Relaxed structures from a DFT study of the etch step (*O)2Si(OH)2 + H2O(g) → (*O)Si(OH)3 + *OH (H2O breaking the Si-O back bond, with a neighbouring group of the surface as the proton's relay) on α-quartz SiO2(0001) with 9.7 geminal silanols per nm²

They can include metastable forms, forms that only their symmetry keeps from distorting, and reference structures, such as a clean host or a free molecule. Many lattices were held, and may come from another functional. Learned potentials proposed many of the starting structures, and made any amorphous part.

A slab (30 H, 85 O and 35 Si atoms), relaxed in r2SCAN+rVV10 with the first 56 atoms held:
150
Lattice="12.8783 0 0 -6.4392 11.153 0 0 0 25" pbc="T T F"
O 4.898 0.035 6
H 0.004 0.703 6.009
O 0.299 1.628 6
H 8.283 2.296 6.009
O 8.578 3.221 6
H 3.683 3.89 6.009
O 3.978 4.815 6
H -0.916 5.483 6.009
O -0.621 6.408 6
H 7.363 7.076 6.009
O 7.658 8.001 6
H 2.764 8.669 6.009
O 3.058 9.595 6
H -1.836 10.263 6.009
H 6.634 0.006 6.192
H 2.035 1.599 6.192
H 10.314 3.192 6.192
H 5.714 4.786 6.192
H 1.115 6.379 6.192
H -3.484 7.972 6.192
H 4.794 9.565 6.192
O 7.541 0.274 6.441
O 2.942 1.867 6.441
O -1.658 3.46 6.441
O 6.621 5.053 6.441
O 2.022 6.647 6.441
O -2.578 8.24 6.441
O 5.701 9.833 6.441
Si 4.106 0.968 7.098
Si -0.493 2.562 7.098
Si 7.786 4.155 7.098
Si 3.187 5.748 7.098
Si -1.413 7.341 7.098
Si 6.866 8.935 7.098
Si 2.267 10.528 7.098
O 9.677 0.513 7.697
O 5.077 2.107 7.697
O 0.478 3.7 7.697
O 8.757 5.293 7.697
O 4.157 6.887 7.697
O -0.442 8.48 7.697
O -5.042 10.073 7.697
O -0.869 1.538 8.291
O 7.41 3.131 8.291
O 2.81 4.724 8.291
O -1.789 6.317 8.291
O 6.49 7.911 8.291
O 1.891 9.504 8.291
O -2.709 11.097 8.291
Si 10.744 0.739 8.89
Si 6.144 2.333 8.89
Si 1.545 3.926 8.89
Si -3.054 5.519 8.89
Si 5.225 7.113 8.89
Si 0.625 8.706 8.89
Si -3.974 10.299 8.89
O 10.289 4.084 9.448
O 6.583 0.907 9.497
O 2.002 2.506 9.498
O 5.699 5.692 9.483
O 1.11 7.28 9.457
O -3.509 8.873 9.479
O 4.82 10.488 9.496
O 10.072 1.576 10.102
O 5.464 3.172 10.093
O 0.866 4.756 10.094
O 9.155 6.337 10.103
O 4.567 7.959 10.1
O -0.062 9.531 10.098
O -4.65 11.135 10.102
Si 1.749 1.473 10.719
Si 10.051 3.079 10.687
Si 5.431 4.664 10.698
Si 0.816 6.257 10.669
Si -3.761 7.838 10.696
Si 4.575 9.453 10.715
Si -0.113 11.023 10.712
O -0.638 6.463 11.326
O 4.898 0.059 11.446
O 0.311 1.683 11.434
O 8.612 3.289 11.398
O 3.982 4.89 11.382
O 7.658 7.999 11.366
O 3.117 9.689 11.373
O 7.492 0.114 11.804
O 2.914 1.718 11.813
O -1.65 3.374 11.755
O 6.574 4.891 11.82
O 1.948 6.506 11.795
O -2.602 8.079 11.791
O 5.723 9.661 11.842
Si 4.18 1.031 12.529
Si -0.405 2.67 12.498
Si 7.872 4.219 12.492
Si 3.262 5.865 12.45
Si -1.306 7.408 12.46
Si 7.009 8.936 12.518
Si 2.373 10.622 12.456
O 4.293 6.996 12.94
O -0.177 8.45 12.949
O 9.814 0.628 12.956
O 5.259 2.165 12.974
O 0.694 3.731 13.031
O 8.909 5.33 13.028
O -4.724 9.899 13.065
O -1.723 6.518 13.747
O -0.994 1.962 13.823
O 7.413 3.379 13.801
O 2.83 5.066 13.798
O 6.509 8.084 13.805
O 1.959 9.779 13.77
O 3.739 0.326 13.906
Si 0.693 8.89 14.246
Si 10.689 0.976 14.273
Si 6.194 2.425 14.26
Si 1.554 4.22 14.307
Si -3.001 5.681 14.275
Si 5.184 7.293 14.263
O 1.334 0.727 14.357
Si -3.865 10.397 14.382
O -2.717 9.141 14.54
H 0.482 0.434 14.734
H 1.638 1.532 14.849
H -3.084 8.307 14.877
O 5.054 10.892 14.929
O 6.919 1.186 14.993
O -2.298 4.434 15.027
O 5.794 5.978 14.989
O 1.426 7.68 15.038
H -1.244 9.607 15.022
H 6.534 0.274 15.107
H 5.313 5.145 15.099
H 4.69 10.006 15.133
O 2.215 3.006 15.188
H 3.189 2.995 15.2
H 10.154 3.572 15.212
H -0.367 4.903 15.232
H 8.072 6.621 15.201
H 0.99 6.822 15.222
O -0.272 9.815 15.18
H 8.793 1.58 15.29
O 9.743 1.805 15.317
O 5.192 3.209 15.334
O 0.586 5.113 15.265
O 9.036 6.647 15.294
H 3.349 8.075 15.271
O 4.31 8.25 15.258
O -4.462 10.254 15.926
H 5.442 3.098 16.258
H -4.041 9.554 16.432

A slab (30 H, 85 O and 35 Si atoms), relaxed in r2SCAN+rVV10 with the first 56 atoms held:
150
Lattice="12.8783 0 0 -6.4392 11.153 0 0 0 25" pbc="T T F"
O 4.898 0.035 6
H 0.004 0.703 6.009
O 0.299 1.628 6
H 8.283 2.296 6.009
O 8.578 3.221 6
H 3.683 3.89 6.009
O 3.978 4.815 6
H -0.916 5.483 6.009
O -0.621 6.408 6
H 7.363 7.076 6.009
O 7.658 8.001 6
H 2.764 8.669 6.009
O 3.058 9.595 6
H -1.836 10.263 6.009
H 6.634 0.006 6.192
H 2.035 1.599 6.192
H 10.314 3.192 6.192
H 5.714 4.786 6.192
H 1.115 6.379 6.192
H -3.484 7.972 6.192
H 4.794 9.565 6.192
O 7.541 0.274 6.441
O 2.942 1.867 6.441
O -1.658 3.46 6.441
O 6.621 5.053 6.441
O 2.022 6.647 6.441
O -2.578 8.24 6.441
O 5.701 9.833 6.441
Si 4.106 0.968 7.098
Si -0.493 2.562 7.098
Si 7.786 4.155 7.098
Si 3.187 5.748 7.098
Si -1.413 7.341 7.098
Si 6.866 8.935 7.098
Si 2.267 10.528 7.098
O 9.677 0.513 7.697
O 5.077 2.107 7.697
O 0.478 3.7 7.697
O 8.757 5.293 7.697
O 4.157 6.887 7.697
O -0.442 8.48 7.697
O -5.042 10.073 7.697
O -0.869 1.538 8.291
O 7.41 3.131 8.291
O 2.81 4.724 8.291
O -1.789 6.317 8.291
O 6.49 7.911 8.291
O 1.891 9.504 8.291
O -2.709 11.097 8.291
Si 10.744 0.739 8.89
Si 6.144 2.333 8.89
Si 1.545 3.926 8.89
Si -3.054 5.519 8.89
Si 5.225 7.113 8.89
Si 0.625 8.706 8.89
Si -3.974 10.299 8.89
O -3.451 8.877 9.43
O 6.616 0.919 9.501
O 2.011 2.499 9.475
O 10.293 4.103 9.495
O 5.684 5.684 9.467
O 1.071 7.284 9.511
O 4.8 10.488 9.513
O 10.035 1.571 10.08
O 5.454 3.171 10.083
O 0.831 4.747 10.082
O 9.143 6.373 10.087
O 4.581 7.953 10.111
O -0.056 9.547 10.091
O -4.623 11.12 10.122
Si 1.763 1.474 10.699
Si 10.004 3.059 10.694
Si 5.408 4.663 10.688
Si 0.771 6.232 10.704
Si -3.739 7.881 10.666
Si 4.541 9.446 10.725
Si -0.076 11.033 10.713
O 3.946 4.857 11.349
O 7.705 8.197 11.316
O 4.925 0.085 11.427
O 0.306 1.653 11.376
O 8.549 3.281 11.366
O -0.678 6.428 11.394
O 3.073 9.63 11.374
O 7.519 0.103 11.821
O 2.921 1.752 11.795
O -1.731 3.256 11.818
O 6.556 4.933 11.796
O 1.892 6.42 11.85
O -2.612 8.121 11.794
O 5.66 9.679 11.878
Si 4.253 1.131 12.456
Si -0.428 2.584 12.477
Si 7.868 4.269 12.451
Si 3.197 5.732 12.484
Si -1.349 7.418 12.489
Si 6.933 8.922 12.531
Si 2.369 10.562 12.491
O 5.349 2.272 12.833
O 8.968 5.359 12.908
O 9.884 0.494 13.002
O 0.625 3.7 12.968
O 4.184 6.855 13.04
O -0.245 8.489 12.966
O -4.99 9.892 13.408
O 6.465 7.812 13.589
O -0.848 1.766 13.806
O 7.434 3.507 13.815
O 2.805 4.853 13.784
O -1.839 6.661 13.839
O 1.922 9.72 13.796
O 3.871 0.424 13.873
Si 6.204 2.524 14.197
Si -3.037 5.65 14.247
Si 10.766 0.883 14.305
Si 1.524 4.008 14.277
Si 5.171 7.168 14.278
Si 0.627 8.875 14.278
H 3.251 0.974 14.375
O 6.974 1.252 14.832
O -2.228 4.389 14.864
H 6.556 0.387 15.048
O 2.248 2.723 14.97
Si -4.623 9.855 15.005
H 10.23 3.527 15.089
O 5.821 5.943 15.112
O 1.307 7.631 15.059
H -1.263 9.782 15.141
O 5.033 10.838 15.116
H 8.872 1.653 15.216
O 9.83 1.841 15.249
H 4.283 3.096 15.243
H -0.35 4.723 15.242
H 5.439 5.052 15.246
H 0.9 6.758 15.215
H 3.393 8.083 15.237
O 4.357 8.218 15.239
O -3.074 9.349 15.232
O -0.288 9.851 15.215
H 4.706 9.92 15.242
H 1.778 1.932 15.306
O 5.233 3.3 15.265
O 0.612 4.894 15.3
H 7.916 6.074 15.258
O 8.844 6.365 15.33
O 1.51 0.217 15.575
H 0.545 0.255 15.714
H -3.074 8.496 15.687
O 7.304 8.929 15.945
H 7.518 7.991 15.978

A slab (30 H, 85 O and 35 Si atoms), relaxed in r2SCAN+rVV10 with the first 56 atoms held:
150
Lattice="12.8783 0 0 -6.4392 11.153 0 0 0 25" pbc="T T F"
O 4.898 0.035 6
H 0.004 0.703 6.009
O 0.299 1.628 6
H 8.283 2.296 6.009
O 8.578 3.221 6
H 3.683 3.89 6.009
O 3.978 4.815 6
H -0.916 5.483 6.009
O -0.621 6.408 6
H 7.363 7.076 6.009
O 7.658 8.001 6
H 2.764 8.669 6.009
O 3.058 9.595 6
H -1.836 10.263 6.009
H 6.634 0.006 6.192
H 2.035 1.599 6.192
H 10.314 3.192 6.192
H 5.714 4.786 6.192
H 1.115 6.379 6.192
H -3.484 7.972 6.192
H 4.794 9.565 6.192
O 7.541 0.274 6.441
O 2.942 1.867 6.441
O -1.658 3.46 6.441
O 6.621 5.053 6.441
O 2.022 6.647 6.441
O -2.578 8.24 6.441
O 5.701 9.833 6.441
Si 4.106 0.968 7.098
Si -0.493 2.562 7.098
Si 7.786 4.155 7.098
Si 3.187 5.748 7.098
Si -1.413 7.341 7.098
Si 6.866 8.935 7.098
Si 2.267 10.528 7.098
O 9.677 0.513 7.697
O 5.077 2.107 7.697
O 0.478 3.7 7.697
O 8.757 5.293 7.697
O 4.157 6.887 7.697
O -0.442 8.48 7.697
O -5.042 10.073 7.697
O -0.869 1.538 8.291
O 7.41 3.131 8.291
O 2.81 4.724 8.291
O -1.789 6.317 8.291
O 6.49 7.911 8.291
O 1.891 9.504 8.291
O -2.709 11.097 8.291
Si 10.744 0.739 8.89
Si 6.144 2.333 8.89
Si 1.545 3.926 8.89
Si -3.054 5.519 8.89
Si 5.225 7.113 8.89
Si 0.625 8.706 8.89
Si -3.974 10.299 8.89
O 6.61 0.911 9.482
O 2.029 2.511 9.49
O 10.324 4.095 9.455
O 5.686 5.69 9.492
O 1.105 7.297 9.509
O -3.506 8.874 9.479
O 4.777 10.47 9.479
O 10.049 1.566 10.086
O 5.467 3.163 10.1
O 0.862 4.763 10.09
O 9.148 6.345 10.1
O 4.544 7.944 10.096
O -0.064 9.551 10.092
O -4.638 11.139 10.102
Si 1.76 1.482 10.708
Si 10.009 3.069 10.661
Si 5.41 4.657 10.706
Si 0.826 6.251 10.712
Si -3.776 7.844 10.694
Si 4.502 9.44 10.692
Si -0.094 11.043 10.707
O 8.541 3.317 11.275
O 4.917 0.129 11.426
O 0.296 1.693 11.364
O 3.953 4.844 11.379
O -0.635 6.457 11.372
O 7.641 8.039 11.356
O 3.05 9.641 11.37
O 7.505 0.132 11.808
O 2.892 1.727 11.841
O -1.76 3.281 11.815
O 6.54 4.899 11.839
O -2.635 8.091 11.813
O 5.646 9.681 11.807
O 1.957 6.459 11.852
Si 7.87 4.216 12.439
Si 4.19 1.062 12.536
Si -0.444 2.624 12.461
Si 3.246 5.75 12.518
Si -1.339 7.403 12.48
Si 6.939 8.983 12.465
Si 2.353 10.593 12.478
O 0.578 3.768 12.948
O 8.935 5.316 12.947
O 9.873 0.526 12.979
O 4.321 6.829 13.045
O -0.258 8.491 12.98
O -4.854 10.069 12.957
O 5.226 2.161 13.101
O 7.503 3.316 13.722
O 3.703 0.214 13.826
O -0.851 1.786 13.785
O 2.78 4.885 13.808
O -1.801 6.583 13.795
O 6.481 8.163 13.777
O 1.897 9.772 13.793
Si 10.783 0.875 14.275
Si 6.252 2.485 14.325
Si 1.45 4.092 14.273
Si -3.056 5.671 14.259
Si 5.259 7.238 14.302
Si 0.653 8.855 14.272
Si -3.975 10.427 14.27
O 6.95 1.187 14.998
H 1.565 1.874 15.028
O -2.316 4.421 14.975
O 6.047 6.033 15.032
O 1.399 7.619 14.997
O -3.227 9.187 14.992
O 5.089 10.77 14.975
H 6.53 0.312 15.138
O 1.938 2.78 15.082
H 10.158 3.55 15.164
O 0.576 5.088 15.233
H 5.71 5.125 15.235
H 0.981 6.743 15.165
H -3.632 8.309 15.163
H -1.242 9.554 15.246
H 4.677 9.899 15.163
O 1.49 0.136 15.268
H 8.911 1.551 15.297
O 9.864 1.76 15.298
H -0.376 4.882 15.282
H 7.931 6.368 15.255
O 8.89 6.564 15.261
H 3.381 7.962 15.289
O 4.337 8.155 15.299
O -0.287 9.751 15.273
H -5.898 11.045 15.255
O 5.552 3.464 15.41
H 4.925 3.079 16.089
H 3.013 2.592 16.462
O 3.78 2.538 17.07
H 3.811 1.628 17.379

A slab (30 H, 85 O and 35 Si atoms), relaxed in r2SCAN+rVV10 with the first 56 atoms held:
150
Lattice="12.8783 0 0 -6.4392 11.153 0 0 0 25" pbc="T T F"
O 4.898 0.035 6
H 0.004 0.703 6.009
O 0.299 1.628 6
H 8.283 2.296 6.009
O 8.578 3.221 6
H 3.683 3.89 6.009
O 3.978 4.815 6
H -0.916 5.483 6.009
O -0.621 6.408 6
H 7.363 7.076 6.009
O 7.658 8.001 6
H 2.764 8.669 6.009
O 3.058 9.595 6
H -1.836 10.263 6.009
H 6.634 0.006 6.192
H 2.035 1.599 6.192
H 10.314 3.192 6.192
H 5.714 4.786 6.192
H 1.115 6.379 6.192
H -3.484 7.972 6.192
H 4.794 9.565 6.192
O 7.541 0.274 6.441
O 2.942 1.867 6.441
O -1.658 3.46 6.441
O 6.621 5.053 6.441
O 2.022 6.647 6.441
O -2.578 8.24 6.441
O 5.701 9.833 6.441
Si 4.106 0.968 7.098
Si -0.493 2.562 7.098
Si 7.786 4.155 7.098
Si 3.187 5.748 7.098
Si -1.413 7.341 7.098
Si 6.866 8.935 7.098
Si 2.267 10.528 7.098
O 9.677 0.513 7.697
O 5.077 2.107 7.697
O 0.478 3.7 7.697
O 8.757 5.293 7.697
O 4.157 6.887 7.697
O -0.442 8.48 7.697
O -5.042 10.073 7.697
O -0.869 1.538 8.291
O 7.41 3.131 8.291
O 2.81 4.724 8.291
O -1.789 6.317 8.291
O 6.49 7.911 8.291
O 1.891 9.504 8.291
O -2.709 11.097 8.291
Si 10.744 0.739 8.89
Si 6.144 2.333 8.89
Si 1.545 3.926 8.89
Si -3.054 5.519 8.89
Si 5.225 7.113 8.89
Si 0.625 8.706 8.89
Si -3.974 10.299 8.89
O 6.647 0.908 9.452
O 2.005 2.504 9.493
O 10.305 4.112 9.512
O 5.69 5.687 9.479
O 1.098 7.284 9.479
O -3.507 8.877 9.481
O 4.787 10.478 9.491
O 10.06 1.578 10.09
O 5.469 3.157 10.1
O 0.864 4.758 10.095
O 9.133 6.364 10.091
O 4.562 7.953 10.102
O -0.07 9.533 10.086
O -4.651 11.129 10.101
Si 1.73 1.47 10.706
Si 10.026 3.065 10.714
Si 5.421 4.656 10.694
Si 0.823 6.254 10.692
Si -3.775 7.857 10.704
Si 4.519 9.448 10.709
Si -0.108 11.037 10.658
O 4.862 0.136 11.269
O 0.273 1.653 11.381
O 8.566 3.275 11.376
O 3.959 4.847 11.354
O -0.628 6.456 11.37
O 7.675 8.098 11.421
O 3.055 9.656 11.366
O 7.44 0.096 11.812
O 2.86 1.714 11.84
O 6.562 4.905 11.813
O 1.968 6.494 11.807
O -2.617 8.097 11.807
O 5.652 9.696 11.841
O -1.723 3.268 11.857
Si 4.193 1.033 12.434
Si -0.435 2.557 12.522
Si 7.859 4.22 12.482
Si 3.261 5.795 12.465
Si -1.328 7.406 12.477
Si 6.95 9.027 12.535
Si 2.314 10.587 12.461
O 5.256 2.134 12.944
O 9.778 0.576 12.951
O 0.64 3.635 13.049
O 8.935 5.312 12.983
O 4.35 6.876 12.954
O -0.252 8.496 12.977
O -4.889 10.124 13.101
O 3.83 0.13 13.715
O -0.9 1.69 13.812
O 7.398 3.399 13.796
O 2.799 4.975 13.777
O -1.782 6.584 13.791
O 6.462 8.178 13.822
O 1.901 9.755 13.786
Si 10.647 0.898 14.277
Si 6.141 2.488 14.258
Si 1.578 4.052 14.304
Si -3.03 5.674 14.275
Si 5.222 7.244 14.272
Si 0.654 8.845 14.275
Si -3.857 10.45 14.319
O 6.879 1.237 14.975
O 2.364 2.851 15.045
O -2.286 4.433 14.994
O 5.963 6.005 15.001
O 1.398 7.587 14.976
O -3.149 9.156 14.987
H 4.33 9.826 15.032
O 4.685 10.742 15.098
H 6.474 0.365 15.159
H 2.036 1.936 15.225
O 9.774 1.897 15.237
H 10.174 3.558 15.158
H 5.558 5.128 15.17
H 0.988 6.715 15.161
H 3.285 7.865 15.226
O 4.232 8.113 15.248
H -3.581 8.293 15.166
H 8.819 1.695 15.276
H 4.247 3.184 15.252
O 5.207 3.378 15.26
H -0.305 4.781 15.277
O 0.652 4.969 15.298
H 7.964 6.385 15.272
O 8.92 6.572 15.282
H -1.22 9.522 15.289
O -0.265 9.73 15.296
O 1.883 0.282 15.401
H -5.187 11.046 16.072
H 5.785 10.491 16.42
O 6.586 10.307 16.956
H 6.388 10.572 17.858

A slab (30 H, 85 O and 35 Si atoms), relaxed in r2SCAN+rVV10 with the first 56 atoms held:
150
Lattice="12.8783 0 0 -6.4392 11.153 0 0 0 25" pbc="T T F"
O 4.898 0.035 6
H 0.004 0.703 6.009
O 0.299 1.628 6
H 8.283 2.296 6.009
O 8.578 3.221 6
H 3.683 3.89 6.009
O 3.978 4.815 6
H -0.916 5.483 6.009
O -0.621 6.408 6
H 7.363 7.076 6.009
O 7.658 8.001 6
H 2.764 8.669 6.009
O 3.058 9.595 6
H -1.836 10.263 6.009
H 6.634 0.006 6.192
H 2.035 1.599 6.192
H 10.314 3.192 6.192
H 5.714 4.786 6.192
H 1.115 6.379 6.192
H -3.484 7.972 6.192
H 4.794 9.565 6.192
O 7.541 0.274 6.441
O 2.942 1.867 6.441
O -1.658 3.46 6.441
O 6.621 5.053 6.441
O 2.022 6.647 6.441
O -2.578 8.24 6.441
O 5.701 9.833 6.441
Si 4.106 0.968 7.098
Si -0.493 2.562 7.098
Si 7.786 4.155 7.098
Si 3.187 5.748 7.098
Si -1.413 7.341 7.098
Si 6.866 8.935 7.098
Si 2.267 10.528 7.098
O 9.677 0.513 7.697
O 5.077 2.107 7.697
O 0.478 3.7 7.697
O 8.757 5.293 7.697
O 4.157 6.887 7.697
O -0.442 8.48 7.697
O -5.042 10.073 7.697
O -0.869 1.538 8.291
O 7.41 3.131 8.291
O 2.81 4.724 8.291
O -1.789 6.317 8.291
O 6.49 7.911 8.291
O 1.891 9.504 8.291
O -2.709 11.097 8.291
Si 10.744 0.739 8.89
Si 6.144 2.333 8.89
Si 1.545 3.926 8.89
Si -3.054 5.519 8.89
Si 5.225 7.113 8.89
Si 0.625 8.706 8.89
Si -3.974 10.299 8.89
O 6.611 0.911 9.481
O 2.028 2.511 9.491
O 10.328 4.095 9.452
O 5.684 5.69 9.494
O 1.106 7.298 9.512
O -3.508 8.874 9.479
O 4.777 10.471 9.479
O 10.05 1.567 10.086
O 5.467 3.163 10.101
O 0.86 4.764 10.089
O 9.148 6.343 10.1
O 4.543 7.945 10.095
O -0.067 9.55 10.09
O -4.637 11.14 10.102
Si 1.76 1.482 10.708
Si 10.012 3.071 10.659
Si 5.409 4.656 10.707
Si 0.825 6.25 10.714
Si -3.779 7.842 10.694
Si 4.501 9.44 10.691
Si -0.096 11.043 10.704
O 8.543 3.323 11.27
O 4.914 0.131 11.42
O 0.295 1.69 11.365
O 3.952 4.84 11.38
O -0.635 6.46 11.375
O 7.637 8.034 11.354
O 3.049 9.643 11.368
O 7.5 0.131 11.807
O 2.892 1.73 11.841
O -1.757 3.283 11.812
O 6.539 4.9 11.84
O -2.638 8.09 11.814
O 5.646 9.681 11.807
O 1.955 6.453 11.857
Si 7.873 4.219 12.434
Si 4.19 1.061 12.534
Si -0.445 2.62 12.461
Si 3.243 5.743 12.521
Si -1.341 7.405 12.482
Si 6.938 8.981 12.464
Si 2.35 10.593 12.476
O 8.936 5.319 12.945
O 9.867 0.528 12.976
O 0.581 3.76 12.952
O 4.318 6.822 13.048
O -0.265 8.497 12.984
O -4.85 10.061 12.953
O 5.229 2.157 13.1
O 7.509 3.315 13.715
O 3.701 0.211 13.821
O -0.859 1.786 13.785
O 2.781 4.875 13.812
O -1.802 6.584 13.797
O 6.477 8.161 13.776
O 1.896 9.77 13.79
Si 10.773 0.877 14.274
Si 6.261 2.482 14.319
Si 1.449 4.084 14.279
Si -3.058 5.672 14.259
Si 5.255 7.238 14.303
Si 0.649 8.86 14.275
Si -3.978 10.431 14.271
O 6.968 1.188 14.988
H 1.573 1.86 15.036
O -2.317 4.422 14.976
O 6.041 6.037 15.043
O 1.395 7.619 14.995
O -3.238 9.192 15
O 5.079 10.772 14.974
O 1.924 2.778 15.104
O 1.471 0.15 15.244
H 6.537 0.326 15.166
H 10.156 3.55 15.161
O 0.574 5.086 15.235
H 5.711 5.122 15.224
H 0.976 6.744 15.159
H -3.644 8.315 15.169
H 4.669 9.9 15.161
H -5.915 11.055 15.224
H 8.9 1.553 15.289
O 9.854 1.761 15.296
H -0.38 4.884 15.274
H 7.926 6.367 15.252
O 8.886 6.561 15.262
H 3.371 7.967 15.275
O 4.329 8.155 15.297
H -1.236 9.57 15.273
O -0.279 9.757 15.283
O 5.561 3.467 15.401
H 4.93 3.08 16.073
H 3.024 2.536 16.433
O 3.825 2.358 16.971
H 3.636 2.661 17.863

A slab (30 H, 85 O and 35 Si atoms), relaxed in r2SCAN+rVV10 with the first 56 atoms held:
150
Lattice="12.8783 0 0 -6.4392 11.153 0 0 0 25" pbc="T T F"
O 4.898 0.035 6
H 0.004 0.703 6.009
O 0.299 1.628 6
H 8.283 2.296 6.009
O 8.578 3.221 6
H 3.683 3.89 6.009
O 3.978 4.815 6
H -0.916 5.483 6.009
O -0.621 6.408 6
H 7.363 7.076 6.009
O 7.658 8.001 6
H 2.764 8.669 6.009
O 3.058 9.595 6
H -1.836 10.263 6.009
H 6.634 0.006 6.192
H 2.035 1.599 6.192
H 10.314 3.192 6.192
H 5.714 4.786 6.192
H 1.115 6.379 6.192
H -3.484 7.972 6.192
H 4.794 9.565 6.192
O 7.541 0.274 6.441
O 2.942 1.867 6.441
O -1.658 3.46 6.441
O 6.621 5.053 6.441
O 2.022 6.647 6.441
O -2.578 8.24 6.441
O 5.701 9.833 6.441
Si 4.106 0.968 7.098
Si -0.493 2.562 7.098
Si 7.786 4.155 7.098
Si 3.187 5.748 7.098
Si -1.413 7.341 7.098
Si 6.866 8.935 7.098
Si 2.267 10.528 7.098
O 9.677 0.513 7.697
O 5.077 2.107 7.697
O 0.478 3.7 7.697
O 8.757 5.293 7.697
O 4.157 6.887 7.697
O -0.442 8.48 7.697
O -5.042 10.073 7.697
O -0.869 1.538 8.291
O 7.41 3.131 8.291
O 2.81 4.724 8.291
O -1.789 6.317 8.291
O 6.49 7.911 8.291
O 1.891 9.504 8.291
O -2.709 11.097 8.291
Si 10.744 0.739 8.89
Si 6.144 2.333 8.89
Si 1.545 3.926 8.89
Si -3.054 5.519 8.89
Si 5.225 7.113 8.89
Si 0.625 8.706 8.89
Si -3.974 10.299 8.89
O 6.612 0.909 9.482
O 2.018 2.505 9.483
O 10.298 4.104 9.499
O 5.702 5.693 9.487
O 1.1 7.279 9.464
O -3.507 8.878 9.483
O 4.798 10.479 9.486
O 10.06 1.575 10.091
O 5.464 3.165 10.096
O 0.865 4.754 10.096
O 9.135 6.357 10.092
O 4.558 7.955 10.098
O -0.062 9.533 10.094
O -4.648 11.133 10.099
Si 1.741 1.476 10.698
Si 10.027 3.064 10.708
Si 5.423 4.66 10.696
Si 0.815 6.254 10.677
Si -3.779 7.852 10.703
Si 4.533 9.451 10.706
Si -0.107 11.029 10.693
O -0.642 6.456 11.338
O 4.879 0.09 11.367
O 0.288 1.68 11.369
O 8.567 3.27 11.374
O 3.96 4.87 11.354
O 7.663 8.073 11.405
O 3.071 9.674 11.361
O 7.463 0.106 11.823
O 2.88 1.721 11.822
O -1.715 3.289 11.837
O 6.554 4.883 11.832
O 1.952 6.508 11.798
O -2.623 8.085 11.81
O 5.668 9.69 11.835
Si 3.256 5.83 12.447
Si 4.169 1.022 12.482
Si -0.424 2.586 12.505
Si 7.853 4.194 12.491
Si -1.33 7.392 12.465
Si 6.959 9.011 12.529
Si 2.347 10.604 12.468
O 4.328 6.923 12.942
O 9.797 0.595 12.969
O 5.235 2.138 12.986
O 0.643 3.688 13.015
O 8.917 5.282 13.019
O -0.237 8.467 12.963
O -4.843 10.082 13.066
O 3.747 0.218 13.812
O -0.873 1.732 13.795
O 7.396 3.344 13.796
O 2.799 5.007 13.767
O -1.759 6.529 13.762
O 6.48 8.144 13.811
O 1.923 9.742 13.772
Si 10.728 0.867 14.28
Si 6.183 2.391 14.267
Si 1.54 4.129 14.282
Si -3.002 5.632 14.277
Si 5.219 7.246 14.261
Si 0.673 8.839 14.251
Si -3.862 10.362 14.336
O -2.96 9.077 14.796
O 5.951 5.954 14.928
O 6.907 1.147 14.99
H 3.196 2.883 15.027
O -2.247 4.391 14.986
O 1.401 7.591 14.983
O 4.861 10.719 14.997
H 6.519 0.247 15.128
O 2.227 2.9 15.105
H -3.386 8.262 15.129
H 10.234 3.504 15.155
H -0.368 4.81 15.228
H 5.475 5.14 15.153
H 0.964 6.734 15.174
H 3.305 7.858 15.249
H -1.224 9.522 15.186
O -0.266 9.736 15.248
H 4.445 9.853 15.151
H 8.901 1.628 15.308
O 9.848 1.847 15.272
O 5.199 3.183 15.348
O 0.59 5.006 15.278
H 8.027 6.402 15.275
O 8.989 6.534 15.318
O 4.26 8.057 15.302
O -4.768 10.944 15.513
H 2.041 0.284 16.276
H 5.321 2.929 16.269
H 2.168 2.183 16.761
O 2.467 1.534 17.428
H 1.813 1.561 18.134
